Relaxed surfaces of LuWO4 (P2/c)

Miller indices refer to the conventional cell with roughly a = 5.0 Å, b = 5.4 Å, c = 5.2 Å, beta = 96.9°. A slab's termination, or an adsorbate's site, needn't be the most stable one. Unless it was free, the lattice is the bulk crystal's, which may come from another functional.

A (11-1) slab with OH added as an adsorbate (1 H, 6 Lu, 25 O and 6 W atoms, net moment 1 μB), relaxed in r2SCAN+U with the first 12 atoms held:
38
Lattice="6.8633 0 0 -3.3232 6.6032 0 0 0 23.6131" pbc="T T F"
O 0.685 3.883 6.407
O 2.919 1.365 6.47
O 4.368 3.612 6.774
O 5.769 0.733 7.03
Lu 0.925 1.629 7.43
W -0.73 4.59 7.366
O -2.043 5.988 7.406
Lu 2.676 5.085 7.499
W 4.272 1.821 7.556
O 0.608 5.672 8.257
O -0.786 3.008 8.431
O 2.495 2.994 8.512
O 4.284 1.488 9.507
O 0.849 1.273 9.636
O 2.958 5.564 9.617
W 2.53 2.525 10.388
O -1.167 5.041 10.364
Lu 0.887 6.003 10.473
Lu -0.894 2.764 10.646
O 1.158 3.722 10.7
W -2.536 6.25 10.701
O 2.497 0.859 11.433
O 3.9 3.194 11.498
O 5.883 0.704 11.6
O -2.576 5.759 12.557
O 0.806 5.682 12.737
O -0.499 3.207 12.855
W 5.893 0.289 13.538
Lu 2.416 0.489 13.618
Lu 4.178 3.716 13.619
O 2.007 2.757 13.673
O 4.438 1.457 14
W 0.695 4.14 13.95
O 2.48 5.104 14.384
O 0.39 0.749 14.599
O -0.86 5.039 14.589
O 0.613 3.508 15.76
H 1.199 2.758 15.906

A (11-1) slab with OH added as an adsorbate (1 H, 6 Lu, 25 O and 6 W atoms, net moment 1 μB), relaxed in r2SCAN+U with the first 12 atoms held:
38
Lattice="6.8633 0 0 -3.3232 6.6032 0 0 0 23.6131" pbc="T T F"
O 0.685 3.883 6.407
O 2.919 1.365 6.47
O 4.368 3.612 6.774
O 5.769 0.733 7.03
Lu 0.925 1.629 7.43
W -0.73 4.59 7.366
O -2.043 5.988 7.406
Lu 2.676 5.085 7.499
W 4.272 1.821 7.556
O 0.608 5.672 8.257
O -0.786 3.008 8.431
O 2.495 2.994 8.512
O 4.284 1.481 9.508
O 0.875 1.257 9.627
O 2.96 5.573 9.644
O -1.174 5.059 10.336
W 2.505 2.513 10.379
Lu 0.883 6.001 10.471
Lu -0.909 2.816 10.653
O 1.135 3.705 10.697
W -2.54 6.257 10.732
O 2.481 0.857 11.439
O 3.887 3.224 11.454
O 5.984 0.807 11.651
O -2.562 5.748 12.607
O 0.951 5.683 12.655
O -0.595 3.475 12.92
W 5.863 0.258 13.532
Lu 2.408 0.596 13.642
O 2.031 2.826 13.573
Lu 4.033 3.69 13.563
O 4.464 1.489 13.972
W 0.671 4.207 14.048
O 2.459 5.13 14.495
O 0.393 0.793 14.587
O -0.423 5.443 14.831
H 0.439 2.217 15.471
O 0.331 3.19 15.596

A (11-1) slab with O added as an adsorbate (6 Lu, 25 O and 6 W atoms), relaxed in r2SCAN+U with the first 12 atoms held:
37
Lattice="6.8633 0 0 -3.3232 6.6032 0 0 0 23.6131" pbc="T T F"
O 0.685 3.883 6.407
O 2.919 1.365 6.47
O 4.368 3.612 6.774
O 5.769 0.733 7.03
Lu 0.925 1.629 7.43
W -0.73 4.59 7.366
O -2.043 5.988 7.406
Lu 2.676 5.085 7.499
W 4.272 1.821 7.556
O 0.608 5.672 8.257
O -0.786 3.008 8.431
O 2.495 2.994 8.512
O 4.293 1.484 9.506
O 0.832 1.285 9.644
O 2.943 5.575 9.614
O -1.164 5.045 10.329
W 2.545 2.544 10.4
Lu 0.878 6.001 10.468
Lu -0.871 2.787 10.647
O 1.163 3.736 10.692
W -2.53 6.249 10.671
O 2.495 0.849 11.407
O 3.946 3.188 11.46
O 5.913 0.743 11.653
O -2.644 5.716 12.496
O 0.853 5.733 12.712
O -0.561 3.194 12.904
W 5.737 0.266 13.509
O 2.127 2.898 13.487
Lu 2.381 0.48 13.578
Lu 4.249 3.821 13.603
W 0.692 4.038 14.049
O 4.434 1.395 14.097
O 0.32 0.864 14.32
O -0.942 5.152 14.504
O 2.409 5.262 14.495
O 0.573 3.405 15.622

A (11-1) slab with O added as an adsorbate (6 Lu, 25 O and 6 W atoms), relaxed in r2SCAN+U with the first 12 atoms held:
37
Lattice="6.8633 0 0 -3.3232 6.6032 0 0 0 23.6131" pbc="T T F"
O 0.685 3.883 6.407
O 2.919 1.365 6.47
O 4.368 3.612 6.774
O 5.769 0.733 7.03
Lu 0.925 1.629 7.43
W -0.73 4.59 7.366
O -2.043 5.988 7.406
Lu 2.676 5.085 7.499
W 4.272 1.821 7.556
O 0.608 5.672 8.257
O -0.786 3.008 8.431
O 2.495 2.994 8.512
O 4.288 1.475 9.504
O 0.853 1.281 9.636
O 2.947 5.568 9.623
O -1.168 5.056 10.324
W 2.541 2.536 10.395
Lu 0.882 5.997 10.465
Lu -0.871 2.805 10.657
O 1.162 3.726 10.709
W -2.536 6.258 10.687
O 2.477 0.853 11.425
O 3.943 3.197 11.454
O 5.943 0.774 11.653
O -2.661 5.707 12.515
O 0.905 5.744 12.68
O -0.57 3.228 12.925
W 5.735 0.259 13.503
O 2.144 2.915 13.506
Lu 2.375 0.557 13.598
Lu 4.207 3.801 13.589
O 4.441 1.407 14.091
W 0.668 4.056 14.09
O 0.318 0.872 14.318
O -0.853 5.219 14.518
O 2.375 5.277 14.533
O 0.545 3.339 15.627

A (11-1) slab (6 Lu, 24 O and 6 W atoms, net moment 2 μB), relaxed in r2SCAN+U with the first 12 atoms held:
36
Lattice="6.8633 0 0 -3.3232 6.6032 0 0 0 23.6131" pbc="T T F"
O 0.685 3.883 6.407
O 2.919 1.365 6.47
O 4.368 3.612 6.774
O 5.769 0.733 7.03
Lu 0.925 1.629 7.43
W -0.73 4.59 7.366
O -2.043 5.988 7.406
Lu 2.676 5.085 7.499
W 4.272 1.821 7.556
O 0.608 5.672 8.257
O -0.786 3.008 8.431
O 2.495 2.994 8.512
O 4.286 1.467 9.511
O 0.853 1.271 9.634
O 2.962 5.556 9.631
O -1.157 5.052 10.33
W 2.539 2.528 10.388
Lu 0.891 5.991 10.462
Lu -0.908 2.777 10.652
W -2.522 6.253 10.707
O 1.154 3.715 10.765
O 2.443 0.89 11.471
O 3.885 3.211 11.483
O 5.946 0.715 11.652
O -2.565 5.751 12.561
O 0.818 5.798 12.699
O -0.637 3.13 12.812
W 5.852 0.303 13.544
Lu 2.453 0.446 13.679
Lu 4.32 3.797 13.653
W 0.793 4.061 13.719
O 2.229 2.824 13.848
O 4.509 1.361 14.17
O 0.384 0.968 14.393
O 2.496 5.318 14.453
O -0.825 5.037 14.566

A (11-1) slab with O2H added as an adsorbate (1 H, 6 Lu, 26 O and 6 W atoms, net moment 1 μB), relaxed in r2SCAN+U with the first 12 atoms held:
39
Lattice="6.8633 0 0 -3.3232 6.6032 0 0 0 23.6131" pbc="T T F"
O 0.685 3.883 6.407
O 2.919 1.365 6.47
O 4.368 3.612 6.774
O 5.769 0.733 7.03
Lu 0.925 1.629 7.43
W -0.73 4.59 7.366
O -2.043 5.988 7.406
Lu 2.676 5.085 7.499
W 4.272 1.821 7.556
O 0.608 5.672 8.257
O -0.786 3.008 8.431
O 2.495 2.994 8.512
O 4.269 1.489 9.51
O 0.888 1.259 9.635
O 2.958 5.579 9.624
W 2.546 2.543 10.395
O -1.181 5.074 10.422
Lu 0.886 6.009 10.454
Lu -0.892 2.823 10.656
O 1.152 3.725 10.662
W -2.564 6.281 10.74
O 2.428 0.889 11.515
O 3.891 3.169 11.53
O 5.924 0.807 11.592
O 1.016 5.621 12.631
O -2.759 5.702 12.592
O -0.462 3.366 12.866
W 5.843 0.279 13.485
Lu 2.361 0.695 13.676
Lu 4.389 3.722 13.708
O 2.12 3.008 13.915
O 4.372 1.466 13.955
W 0.711 4.294 14.065
O 0.306 0.866 14.499
O -0.867 5.288 14.539
O 2.002 5.464 14.812
O 0.185 3.264 15.655
O -1.246 3.128 15.83
H 5.584 2.164 15.946

A (11-1) slab with O2H added as an adsorbate (1 H, 6 Lu, 26 O and 6 W atoms, net moment 1 μB), relaxed in r2SCAN+U with the first 12 atoms held:
39
Lattice="6.8633 0 0 -3.3232 6.6032 0 0 0 23.6131" pbc="T T F"
O 0.685 3.883 6.407
O 2.919 1.365 6.47
O 4.368 3.612 6.774
O 5.769 0.733 7.03
Lu 0.925 1.629 7.43
W -0.73 4.59 7.366
O -2.043 5.988 7.406
Lu 2.676 5.085 7.499
W 4.272 1.821 7.556
O 0.608 5.672 8.257
O -0.786 3.008 8.431
O 2.495 2.994 8.512
O 4.28 1.489 9.506
O 0.85 1.27 9.644
O 2.963 5.564 9.62
O -1.165 5.04 10.349
W 2.52 2.531 10.392
Lu 0.878 6.007 10.458
Lu -0.901 2.762 10.643
O 1.146 3.729 10.698
W -2.532 6.242 10.711
O 2.489 0.868 11.441
O 3.895 3.212 11.486
O 5.867 0.693 11.599
O -2.541 5.777 12.575
O 0.75 5.682 12.725
O -0.549 3.194 12.851
W 5.88 0.312 13.529
O 1.96 2.767 13.536
Lu 4.157 3.694 13.631
Lu 2.376 0.513 13.652
W 0.704 4.15 13.888
O 4.406 1.448 14.006
O 2.487 5.117 14.311
O 0.362 0.772 14.603
O -0.834 4.937 14.662
O 0.888 3.599 15.764
O 2.159 2.994 16.104
H 2.299 3.419 16.961

A (11-1) slab with O2H added as an adsorbate (1 H, 6 Lu, 26 O and 6 W atoms, net moment 1 μB), relaxed in r2SCAN+U with the first 12 atoms held:
39
Lattice="6.8633 0 0 -3.3232 6.6032 0 0 0 23.6131" pbc="T T F"
O 0.685 3.883 6.407
O 2.919 1.365 6.47
O 4.368 3.612 6.774
O 5.769 0.733 7.03
Lu 0.925 1.629 7.43
W -0.73 4.59 7.366
O -2.043 5.988 7.406
Lu 2.676 5.085 7.499
W 4.272 1.821 7.556
O 0.608 5.672 8.257
O -0.786 3.008 8.431
O 2.495 2.994 8.512
O 4.282 1.487 9.505
O 0.85 1.272 9.64
O 2.959 5.561 9.62
W 2.528 2.527 10.387
O -1.164 5.041 10.351
Lu 0.882 6.003 10.468
Lu -0.894 2.765 10.646
O 1.154 3.723 10.711
W -2.535 6.244 10.704
O 2.487 0.868 11.438
O 3.9 3.206 11.486
O 5.871 0.701 11.598
O -2.559 5.766 12.56
O 0.763 5.678 12.739
O -0.531 3.216 12.867
W 5.883 0.308 13.532
Lu 2.4 0.497 13.641
O 2.008 2.771 13.624
Lu 4.178 3.716 13.612
W 0.728 4.139 13.923
O 4.421 1.462 13.997
O 2.485 5.121 14.358
O 0.38 0.76 14.585
O -0.833 5.054 14.657
O 0.763 3.448 15.713
H -0.538 4.631 16.301
O 0.095 4.052 16.794

A (11-1) slab with O2H added as an adsorbate (1 H, 6 Lu, 26 O and 6 W atoms, net moment 1 μB), relaxed in r2SCAN+U with the first 12 atoms held:
39
Lattice="6.8633 0 0 -3.3232 6.6032 0 0 0 23.6131" pbc="T T F"
O 0.685 3.883 6.407
O 2.919 1.365 6.47
O 4.368 3.612 6.774
O 5.769 0.733 7.03
Lu 0.925 1.629 7.43
W -0.73 4.59 7.366
O -2.043 5.988 7.406
Lu 2.676 5.085 7.499
W 4.272 1.821 7.556
O 0.608 5.672 8.257
O -0.786 3.008 8.431
O 2.495 2.994 8.512
O 4.274 1.497 9.526
O 0.914 1.225 9.62
O 2.946 5.607 9.657
W 2.504 2.543 10.389
O -1.204 5.086 10.369
Lu 0.853 6.004 10.435
O 1.094 3.695 10.637
Lu -0.974 2.853 10.672
W -2.567 6.287 10.776
O 2.489 0.869 11.49
O 3.795 3.227 11.549
O 6.033 0.869 11.696
O 1.286 5.548 12.543
O -2.599 5.819 12.681
O -0.68 3.553 12.757
W 5.779 0.308 13.562
Lu 2.227 0.838 13.642
Lu 4.228 3.804 13.766
O 4.379 1.432 13.893
O 2.044 3.043 13.936
W 0.614 4.321 13.924
O 0.247 1.121 14.413
O -0.348 5.736 14.595
O 2.432 5.467 14.688
O -0.924 3.326 15.214
O -1.815 4.183 16.016
H 4.824 3.574 16.734

A (11-1) slab with O2H added as an adsorbate (1 H, 6 Lu, 26 O and 6 W atoms, net moment 1 μB), relaxed in r2SCAN+U with the first 12 atoms held:
39
Lattice="6.8633 0 0 -3.3232 6.6032 0 0 0 23.6131" pbc="T T F"
O 0.685 3.883 6.407
O 2.919 1.365 6.47
O 4.368 3.612 6.774
O 5.769 0.733 7.03
Lu 0.925 1.629 7.43
W -0.73 4.59 7.366
O -2.043 5.988 7.406
Lu 2.676 5.085 7.499
W 4.272 1.821 7.556
O 0.608 5.672 8.257
O -0.786 3.008 8.431
O 2.495 2.994 8.512
O 4.28 1.498 9.517
O 0.891 1.243 9.62
O 2.958 5.58 9.641
W 2.5 2.521 10.38
O -1.179 5.067 10.361
Lu 0.877 6.015 10.452
Lu -0.942 2.83 10.662
O 1.112 3.695 10.678
W -2.549 6.265 10.749
O 2.461 0.879 11.481
O 3.834 3.21 11.516
O 5.978 0.818 11.635
O 1.03 5.608 12.599
O -2.57 5.762 12.622
O -0.612 3.568 12.884
W 5.866 0.268 13.53
Lu 2.327 0.645 13.692
Lu 4.06 3.687 13.662
O 4.424 1.478 13.894
O 1.974 2.822 13.879
W 0.688 4.281 13.995
O 2.479 5.126 14.492
O 0.33 0.728 14.634
O -0.262 5.591 14.837
O -0.04 3.192 15.49
O -1.431 3.517 15.759
H 5.215 2.77 16.334

A (11-1) slab with O2H added as an adsorbate (1 H, 6 Lu, 26 O and 6 W atoms, net moment 1 μB), relaxed in r2SCAN+U with the first 12 atoms held:
39
Lattice="6.8633 0 0 -3.3232 6.6032 0 0 0 23.6131" pbc="T T F"
O 0.685 3.883 6.407
O 2.919 1.365 6.47
O 4.368 3.612 6.774
O 5.769 0.733 7.03
Lu 0.925 1.629 7.43
W -0.73 4.59 7.366
O -2.043 5.988 7.406
Lu 2.676 5.085 7.499
W 4.272 1.821 7.556
O 0.608 5.672 8.257
O -0.786 3.008 8.431
O 2.495 2.994 8.512
O 4.276 1.48 9.504
O 0.864 1.267 9.64
O 2.965 5.56 9.629
O -1.165 5.051 10.329
W 2.517 2.525 10.396
Lu 0.883 6.005 10.45
Lu -0.904 2.78 10.645
O 1.145 3.724 10.699
W -2.532 6.247 10.715
O 2.488 0.86 11.448
O 3.903 3.23 11.463
O 5.89 0.721 11.605
O -2.546 5.77 12.583
O 0.8 5.684 12.709
O -0.565 3.239 12.859
O 1.99 2.813 13.437
W 5.886 0.302 13.524
Lu 4.136 3.693 13.609
Lu 2.379 0.542 13.671
W 0.712 4.163 13.884
O 4.412 1.449 14.011
O 2.481 5.132 14.363
O 0.368 0.812 14.583
O -0.766 4.996 14.689
O 0.918 3.481 15.717
O 2.17 2.797 15.974
H 2.218 2.931 16.93

A (11-1) slab (6 Lu, 24 O and 6 W atoms), relaxed in r2SCAN+U with the first 12 atoms held:
36
Lattice="6.8633 0 0 -3.3232 6.6032 0 0 0 23.6131" pbc="T T F"
O 0.685 3.883 6.407
O 2.919 1.365 6.47
O 4.368 3.612 6.774
O 5.769 0.733 7.03
Lu 0.925 1.629 7.43
W -0.73 4.59 7.366
O -2.043 5.988 7.406
Lu 2.676 5.085 7.499
W 4.272 1.821 7.556
O 0.608 5.672 8.257
O -0.786 3.008 8.431
O 2.495 2.994 8.512
O 4.277 1.476 9.507
O 0.867 1.263 9.637
O 2.979 5.541 9.631
O -1.153 5.05 10.343
W 2.52 2.522 10.382
Lu 0.901 6.003 10.447
Lu -0.906 2.762 10.664
W -2.526 6.243 10.729
O 1.148 3.714 10.768
O 2.452 0.898 11.473
O 3.878 3.224 11.479
O 5.903 0.685 11.603
O -2.502 5.772 12.599
O 0.78 5.756 12.679
O -0.613 3.09 12.855
W 5.909 0.339 13.553
Lu 4.181 3.677 13.611
Lu 2.392 0.531 13.681
O 2.037 2.775 13.708
W 0.724 4.175 13.746
O 4.411 1.427 14.081
O 2.489 5.15 14.335
O 0.397 0.794 14.64
O -0.691 4.882 14.705

A (010) slab with H added as an adsorbate (1 H, 4 Lu, 16 O and 4 W atoms, net moment 1 μB), relaxed in r2SCAN+U with the first 8 atoms held:
25
Lattice="5.0697 0 0 -0.5708 5.1831 0 0 0 25.0987" pbc="T T F"
O 1.161 2.725 6.364
O 3.054 5.053 6.365
Lu -0.143 1.298 7.327
W 2.107 3.889 7.428
O 3.443 2.695 8.164
O 0.769 5.083 8.163
O 3.76 0.122 9.002
O 1.021 2.472 9.002
W 2.388 1.292 9.664
Lu 4.636 3.886 10.047
O 1.185 0.489 10.837
O 3.58 2.103 10.852
O 0.882 3.106 11.769
O 3.337 4.661 11.758
Lu 4.913 1.293 12.556
W 2.126 3.852 12.936
O 3.446 2.646 13.647
O 0.784 5.118 13.606
O 3.785 0.053 14.357
O 1.022 2.571 14.391
W 2.313 1.2 15.045
Lu -0.402 3.923 15.264
O 1.382 0.149 16.3
O 3.371 2.512 16.368
H 3.226 2.326 17.297

A (010) slab (4 Lu, 16 O and 4 W atoms), relaxed in r2SCAN+U with the first 8 atoms held:
24
Lattice="5.0697 0 0 -0.5708 5.1831 0 0 0 25.0987" pbc="T T F"
O 1.161 2.725 6.364
O 3.054 5.053 6.365
Lu -0.143 1.298 7.327
W 2.107 3.889 7.428
O 3.443 2.695 8.164
O 0.769 5.083 8.163
O 3.76 0.122 9.002
O 1.021 2.472 9.002
W 2.392 1.298 9.668
Lu 4.641 3.889 10.046
O 1.189 0.482 10.839
O 3.594 2.111 10.84
O 0.905 3.074 11.762
O 3.309 4.704 11.761
Lu -0.142 1.297 12.556
W 2.107 3.889 12.933
O 3.479 2.716 13.599
O 0.738 5.062 13.6
O 3.733 0.107 14.437
O 1.056 2.49 14.438
W 2.392 1.295 15.173
Lu 4.641 3.886 15.274
O 1.445 0.131 16.236
O 3.34 2.459 16.237
